Relaxed structures: Ge/GaAs0.625P0.375 on GaAs(110)

Each layer is strained to the substrate's lattice, and an alloy is one quasirandom cell.

A superlattice of the two layers (As20Ga32Ge64P12), relaxed in r2SCAN:
128
Lattice="7.9917 0 0 0 11.302 0 0 0 31.6218" pbc="T T T"
Ge 7.99 0.013 1.03
Ge 2.002 4.277 0.965
Ge 5.991 4.279 0.95
Ge 0 5.685 1.039
Ge 3.997 5.714 0.969
Ge 2.008 9.906 0.955
Ge 5.984 9.908 0.964
Ge 3.998 0.028 1.054
Ge 0.001 1.506 2.978
Ge 3.995 1.509 2.999
Ge 2.002 2.927 3.002
Ge 5.99 2.924 2.988
Ge 0.002 7.154 2.997
Ge 3.994 7.156 2.966
Ge 1.998 8.57 2.998
Ge 5.994 8.564 3.001
Ge 0 0.087 4.981
Ge 3.996 0.083 4.989
Ge 1.997 4.318 5.006
Ge 5.995 4.318 4.995
Ge 0 5.732 4.99
Ge 3.996 5.73 4.969
Ge 1.998 9.973 4.998
Ge 5.994 9.972 5
Ge -0.001 1.493 6.984
Ge 3.997 1.493 6.987
Ge 1.999 2.906 7.002
Ge 5.993 2.907 6.995
Ge -0.001 7.146 6.985
Ge 3.996 7.145 6.975
Ge 1.998 8.559 6.994
Ge 5.994 8.56 7
Ge 0 0.08 8.982
Ge 3.996 0.081 8.983
Ge 1.998 4.322 8.997
Ge 5.993 4.321 8.994
Ge 0 5.734 8.981
Ge 3.996 5.736 8.982
Ge 1.999 9.969 8.996
Ge 5.993 9.967 9.007
Ge 0 1.498 10.974
Ge 3.995 1.497 10.973
Ge 1.998 2.913 10.997
Ge 5.993 2.91 10.994
Ge 0.001 7.143 10.977
Ge 3.995 7.142 10.988
Ge 1.997 8.558 10.997
Ge 5.994 8.555 11.013
Ge -0.001 0.099 12.973
Ge 3.996 0.094 12.966
Ge 1.996 4.326 13.003
Ge 5.995 4.33 12.995
Ge 3.998 5.743 12.998
Ge 7.989 5.747 12.978
Ge 1.997 9.984 12.992
Ge 5.995 9.985 13.011
Ge 1.997 8.506 14.949
Ge 4.005 1.433 14.999
Ge 7.983 1.431 15.017
Ge 2.001 2.841 14.958
Ge 5.991 2.857 14.955
Ge 3.999 7.106 15.03
Ge 7.987 7.104 15.005
Ge 5.993 8.533 14.998
Ga 0 5.631 16.934
Ga 4.052 11.238 16.915
Ga 7.934 11.225 16.935
As 2.006 4.208 16.992
As 5.986 4.212 17.007
Ga 3.997 5.675 17.005
As 2.006 9.845 17
P 5.985 9.829 16.986
As 4.012 1.306 18.94
Ga 2 2.705 18.925
As 7.977 7.015 18.942
Ga 5.947 8.422 18.927
As 7.974 1.306 18.955
Ga 5.989 2.758 18.988
P 4.013 7.012 18.975
Ga 2.046 8.37 18.977
As 2.011 4.193 20.865
P 5.977 4.193 20.878
Ga 7.938 5.543 20.883
Ga 4.047 5.616 20.9
P 2.014 9.791 20.877
P 5.978 9.794 20.875
Ga 3.997 11.139 20.883
Ga 7.99 11.118 20.888
As 4.01 1.321 22.82
As 7.976 1.318 22.823
Ga 2.003 2.729 22.82
Ga 5.987 2.775 22.778
P 4.011 7.016 22.831
As 7.979 7.02 22.823
Ga 2.047 8.379 22.781
Ga 5.946 8.423 22.821
As 2.013 4.19 24.777
As 5.98 4.192 24.779
Ga 0 5.59 24.793
Ga 3.999 5.658 24.79
As 2.011 9.8 24.779
P 5.977 9.795 24.77
Ga 4.049 11.19 24.791
Ga 7.936 11.169 24.79
Ga 2.003 2.723 26.731
P 4.013 7.017 26.75
Ga 5.946 8.425 26.718
As 4.012 1.319 26.767
As 7.976 1.314 26.764
Ga 5.988 2.774 26.78
As 7.978 7.022 26.764
Ga 2.049 8.378 26.776
As 2.014 4.189 28.673
P 5.977 4.187 28.676
Ga 7.942 5.529 28.697
Ga 4.045 5.607 28.68
P 2.016 9.78 28.679
P 5.977 9.782 28.662
Ga 3.997 11.128 28.704
Ga 7.991 11.1 28.695
As 4.003 1.358 30.623
As 7.984 1.353 30.602
Ga 5.991 2.824 30.618
P 4.005 7.026 30.604
As 7.985 7.04 30.624
Ga 2.054 8.427 30.628
Ga 5.94 8.443 30.628
Ga 2 2.784 30.667
